Relaxed crystal structures

Tl2ThBr6 (P21/c), relaxed in r2SCAN+rVV10:
{"group": "P2_1/c", "cell": {"a": 7.417, "b": 8.161, "c": 12.754, "beta": 123.92}, "sites": [["Tl", "4e", 0.2796, 0.0882, 0.751], ["Th", "2a", 0, 0, 0], ["Br", "4e", 0.1609, 0.0191, 0.2602], ["Br", "4e", 0.2295, 0.7012, 0.0466], ["Br", "4e", 0.3641, 0.1847, 0.0468]]}

In2ThBr6 (C2/c), relaxed in r2SCAN+rVV10:
{"group": "C2/c", "cell": {"a": 8.809, "b": 14.387, "c": 9.022, "beta": 87.15}, "sites": [["In", "8f", -0.0055, 0.3476, 0.0071], ["Th", "4e", 0, 0.059, 0.25], ["Br", "8f", 0.0373, 0.8834, 0.0563], ["Br", "8f", 0.2025, 0.2251, 0.2143], ["Br", "8f", 0.3069, 0.9921, 0.2764]]}

Cu2ThI6 (C2/m), relaxed in r2SCAN+rVV10:
{"group": "C2/m", "cell": {"a": 7.568, "b": 12.846, "c": 6.944, "beta": 90.62}, "sites": [["Th", "2a", 0, 0, 0], ["Cu", "4i", 0.8175, 0, 0.4322], ["I", "4i", 0.3444, 0, 0.2483], ["I", "8j", 0.8436, 0.1708, 0.2578]]}

Ag2ThI6 (C2/m), relaxed in r2SCAN+rVV10:
{"group": "C2/m", "cell": {"a": 7.55, "b": 13.024, "c": 7.261, "beta": 93.95}, "sites": [["Th", "2a", 0, 0, 0], ["Ag", "4i", 0.8033, 0, 0.4406], ["I", "4i", 0.3612, 0, 0.2327], ["I", "8j", 0.8625, 0.1745, 0.2398]]}

Tl2ThI6 (C2/c), relaxed in r2SCAN+rVV10:
{"group": "C2/c", "cell": {"a": 9.198, "b": 15.792, "c": 9.749, "beta": 91.81}, "sites": [["Tl", "8f", -0.056, 0.3419, 0.0133], ["Th", "4e", 0, 0.054, 0.25], ["I", "8f", 0.0525, 0.8851, 0.0595], ["I", "8f", 0.2162, 0.2114, 0.2125], ["I", "8f", 0.3145, 0.9832, 0.3265]]}

Tl2ThF6 (P-62m), relaxed in r2SCAN+rVV10:
{"group": "P-62m", "cell": {"a": 6.817, "c": 3.823}, "sites": [["Th", "1a", 0, 0, 0], ["Tl", "2d", "1/3", "2/3", 0.5], ["F", "3f", 0.6643, 0, 0], ["F", "3g", 0.2209, 0, 0.5]]}

Tl2ThBr6 (C2/c), relaxed in r2SCAN+rVV10:
{"group": "C2/c", "cell": {"a": 8.667, "b": 14.59, "c": 9.043, "beta": 88.81}, "sites": [["Tl", "8f", -0.0361, 0.3467, 0.0051], ["Th", "4e", 0, 0.0574, 0.25], ["Br", "8f", 0.0447, 0.8852, 0.0571], ["Br", "8f", 0.2095, 0.2169, 0.2142], ["Br", "8f", 0.3084, 0.9865, 0.2968]]}

Tl2ThBr6 (C2/c), relaxed in HSEsol:
{"group": "C2/c", "cell": {"a": 8.598, "b": 14.643, "c": 9.042, "beta": 90.5}, "sites": [["Tl", "8f", -0.0453, 0.3444, 0.0116], ["Th", "4e", 0, 0.0546, 0.25], ["Br", "8f", 0.0471, 0.8874, 0.0572], ["Br", "8f", 0.2077, 0.2119, 0.2169], ["Br", "8f", 0.309, 0.9853, 0.3078]]}

In2ThI6 (P21/c), relaxed in r2SCAN+rVV10:
{"group": "P2_1/c", "cell": {"a": 7.842, "b": 8.627, "c": 13.511, "beta": 122.9}, "sites": [["In", "4e", 0.3042, 0.1069, 0.7675], ["Th", "2a", 0, 0, 0], ["I", "4e", 0.1307, 0.0246, 0.2587], ["I", "4e", 0.23, 0.6918, 0.0582], ["I", "4e", 0.3783, 0.1843, 0.053]]}

Ag2ThF6 (P-62m), relaxed in r2SCAN+rVV10:
{"group": "P-62m", "cell": {"a": 6.162, "c": 3.829}, "sites": [["Ag", "2c", "1/3", "2/3", 0], ["Th", "1b", 0, 0, 0.5], ["F", "3f", 0.2417, 0, 0], ["F", "3g", 0.6299, 0, 0.5]]}

Ga2ThI6 (P21/c), relaxed in r2SCAN+rVV10:
{"group": "P2_1/c", "cell": {"a": 7.735, "b": 8.295, "c": 13.276, "beta": 121.34}, "sites": [["Ga", "4e", 0.3349, 0.1263, 0.8032], ["Th", "2a", 0, 0, 0], ["I", "4e", 0.0971, 0.034, 0.2542], ["I", "4e", 0.2388, 0.6837, 0.0704], ["I", "4e", 0.3867, 0.1884, 0.0585]]}
